Relaxed structures: P-3m1 MgBr2(0001) on I41/amd HfSiO4(100)

6 cells of MgBr2(0001) on 2 of HfSiO4(100), with [1-100] along [010]; the film is strained by +4.0% and −1.0% in the plane and −0.4% along its normal. The learned potential PET-MAD placed the film on the substrate, for up to three pairs of terminations. DFT then relaxed up to 6 Å on each side of the interface, with the rest of the substrate held and the rest of the film rigid, and the same atoms of each slab alone.

The interface (36 Br, 24 Hf, 18 Mg, 96 O and 24 Si atoms), relaxed in r2SCAN+rVV10:
198
Lattice="0 6.557 0 -11.925 0 0 0 0 50.4" pbc="T T F"
O -6.214 0.001 6.792
O -0.252 0.001 6.792
O -7.203 3.277 6.792
O -1.241 3.277 6.792
O -8.563 1.182 7.845
O -2.6 1.182 7.845
O -10.816 2.094 7.843
O -4.853 2.094 7.843
Si -5.999 3.277 7.848
Si -0.037 3.277 7.848
O -10.817 4.462 7.842
O -4.854 4.462 7.842
O -8.564 5.371 7.843
O -2.601 5.371 7.843
Si -7.418 6.555 7.849
Si -1.455 6.555 7.849
Hf -8.875 3.277 8.025
Hf -2.912 3.277 8.025
Hf -10.506 6.556 8.025
Hf -4.543 6.556 8.025
O -6.978 3.279 9.197
O -1.015 3.279 9.197
O -6.438 6.555 9.197
O -0.475 6.555 9.197
O -9.338 3.279 10.044
O -3.375 3.279 10.044
O -10.043 6.555 10.045
O -4.08 6.555 10.045
Hf -5.984 0 11.248
Hf -0.022 0 11.248
Hf -7.432 3.279 11.248
Hf -1.469 3.279 11.248
O -7.882 1.214 11.26
O -1.919 1.214 11.26
O -11.498 2.063 11.261
O -5.535 2.063 11.261
Si -10.425 3.277 11.257
Si -4.463 3.277 11.257
O -11.497 4.492 11.261
O -5.534 4.492 11.261
O -7.881 5.342 11.26
O -1.919 5.342 11.26
Si -8.953 6.556 11.257
Si -2.991 6.556 11.257
O -10.021 0 12.472
O -4.058 0 12.472
O -9.358 3.279 12.472
O -3.395 3.279 12.472
O -6.376 0 13.324
O -0.414 0 13.324
O -7.039 3.279 13.324
O -1.077 3.279 13.324
Hf -10.434 0 14.537
Si -7.453 0 14.537
Hf -4.472 0 14.537
Si -1.491 0 14.537
O -8.53 1.213 14.537
O -2.567 1.213 14.537
O -10.848 2.065 14.537
O -4.886 2.065 14.537
Hf -8.944 3.279 14.537
Si -5.963 3.279 14.537
Hf -2.981 3.279 14.537
Si 0 3.279 14.537
O -10.848 4.492 14.537
O -4.886 4.492 14.537
O -8.53 5.344 14.537
O -2.567 5.344 14.537
O -6.376 0 15.75
O -0.414 0 15.75
O -7.039 3.279 15.75
O -1.077 3.279 15.75
O -10.021 0 16.602
O -4.058 0 16.602
O -9.358 3.279 16.602
O -3.395 3.279 16.602
Si -8.944 0 17.816
Hf -5.963 0 17.816
Si -2.981 0 17.816
Hf 0 0 17.816
O -7.867 1.213 17.816
O -1.904 1.213 17.816
O -11.511 2.065 17.816
O -5.549 2.065 17.816
Si -10.434 3.279 17.816
Hf -7.453 3.279 17.816
Si -4.472 3.279 17.816
Hf -1.491 3.279 17.816
O -11.511 4.492 17.816
O -5.549 4.492 17.816
O -7.867 5.344 17.816
O -1.904 5.344 17.816
O -10.021 0 19.029
O -4.058 0 19.029
O -9.358 3.279 19.029
O -3.395 3.279 19.029
O -6.376 0 19.881
O -0.414 0 19.881
O -7.039 3.279 19.881
O -1.077 3.279 19.881
Hf -10.414 0.001 21.102
Si -7.444 0 21.096
Hf -4.451 0 21.102
Si -1.481 0 21.096
O -8.515 1.217 21.095
O -2.553 1.216 21.095
O -10.863 2.063 21.095
O -4.9 2.063 21.095
Hf -8.964 3.279 21.102
Si -5.972 3.279 21.096
Hf -3.002 3.279 21.102
Si -0.009 3.279 21.096
O -10.863 4.495 21.095
O -4.9 4.495 21.095
O -8.516 5.341 21.095
O -2.553 5.341 21.095
O -6.354 0 22.309
O -0.391 0.001 22.31
O -7.062 3.28 22.31
O -1.099 3.279 22.31
O -3.997 0.002 23.15
O -9.418 3.278 23.152
O -3.456 3.281 23.151
O -9.959 6.556 23.152
Hf -5.905 0.007 24.334
Hf -7.51 3.275 24.335
Hf -1.547 3.285 24.334
Hf -11.868 6.553 24.335
Si -3.016 0.01 24.493
O -7.832 1.177 24.494
O -1.87 1.191 24.502
O -11.545 2.09 24.504
O -5.583 2.104 24.491
Si -10.399 3.272 24.495
Si -4.436 3.288 24.493
O -11.545 4.456 24.495
O -5.582 4.47 24.503
O -7.833 5.369 24.504
O -1.87 5.383 24.492
Si -8.979 6.55 24.495
O -4.223 0.024 25.549
O -3.229 3.303 25.549
O -9.191 3.259 25.551
O -10.187 6.538 25.551
Br -6.708 1.687 28.127
Br -0.752 4.965 28.127
Br -10.716 1.726 28.205
Br -2.713 1.662 28.222
Br -4.747 4.941 28.222
Br -8.67 5.004 28.205
Mg -8.708 2.8 29.645
Mg -10.677 6.078 29.646
Mg -4.716 2.771 29.668
Mg -0.748 2.766 29.694
Mg -6.712 6.044 29.693
Mg -2.744 6.049 29.669
Br -8.693 0.617 31.139
Br -10.692 3.895 31.139
Br -4.739 0.59 31.152
Br -0.74 0.558 31.157
Br -6.72 3.836 31.156
Br -2.722 3.869 31.152
Br -8.698 2.884 34.418
Br -4.723 2.884 34.418
Br -0.748 2.884 34.418
Br -10.686 6.163 34.418
Br -6.711 6.163 34.418
Br -2.736 6.163 34.418
Mg -8.698 0.696 35.898
Mg -4.723 0.696 35.898
Mg -0.748 0.696 35.898
Mg -10.685 3.975 35.898
Mg -6.71 3.975 35.898
Mg -2.735 3.975 35.898
Br -10.685 1.787 37.379
Br -6.71 1.787 37.379
Br -2.736 1.787 37.379
Br -8.698 5.066 37.379
Br -4.723 5.066 37.379
Br -0.748 5.066 37.379
Br -8.695 2.834 40.613
Br -4.72 2.834 40.613
Br -0.745 2.834 40.613
Br -10.683 6.112 40.613
Br -6.708 6.112 40.613
Br -2.733 6.112 40.613
Mg -8.699 0.642 42.091
Mg -4.724 0.642 42.091
Mg -0.749 0.642 42.091
Mg -10.686 3.921 42.091
Mg -6.711 3.921 42.091
Mg -2.736 3.921 42.091
Br -10.683 1.73 43.58
Br -6.708 1.73 43.58
Br -2.733 1.73 43.58
Br -8.695 5.009 43.58
Br -4.721 5.009 43.58
Br -0.745 5.009 43.58

The strained slab of P-3m1 MgBr2(0001) alone (36 Br and 18 Mg atoms), relaxed in r2SCAN+rVV10:
54
Lattice="0 6.557 0 -11.925 0 0 0 0 28.8" pbc="T T F"
Br -10.688 1.7 6.7
Br -6.711 1.699 6.695
Br -2.734 1.7 6.7
Br -8.694 4.978 6.7
Br -4.723 4.979 6.698
Br -0.747 4.976 6.694
Mg -8.701 2.789 8.183
Mg -4.724 2.791 8.184
Mg -0.75 2.789 8.187
Mg -10.685 6.068 8.183
Mg -6.711 6.068 8.186
Mg -2.737 6.068 8.184
Br -8.698 0.595 9.664
Br -4.722 0.595 9.661
Br -0.746 0.591 9.663
Br -10.687 3.874 9.663
Br -6.713 3.87 9.661
Br -2.734 3.874 9.666
Br -8.697 2.882 12.943
Br -4.722 2.882 12.943
Br -0.747 2.882 12.943
Br -10.685 6.161 12.943
Br -6.71 6.161 12.943
Br -2.735 6.161 12.943
Mg -8.697 0.695 14.424
Mg -4.722 0.695 14.424
Mg -0.747 0.695 14.424
Mg -10.684 3.973 14.424
Mg -6.71 3.973 14.424
Mg -2.734 3.973 14.424
Br -10.685 1.786 15.905
Br -6.71 1.786 15.905
Br -2.735 1.786 15.905
Br -8.697 5.064 15.905
Br -4.722 5.064 15.905
Br -0.747 5.064 15.905
Br -8.694 2.832 19.139
Br -4.719 2.832 19.139
Br -0.744 2.832 19.139
Br -10.682 6.111 19.139
Br -6.707 6.111 19.139
Br -2.732 6.111 19.139
Mg -8.698 0.64 20.617
Mg -4.723 0.64 20.617
Mg -0.748 0.64 20.617
Mg -10.685 3.919 20.617
Mg -6.71 3.919 20.617
Mg -2.735 3.919 20.617
Br -10.682 1.728 22.106
Br -6.707 1.728 22.106
Br -2.732 1.728 22.106
Br -8.695 5.007 22.106
Br -4.72 5.007 22.106
Br -0.745 5.007 22.106
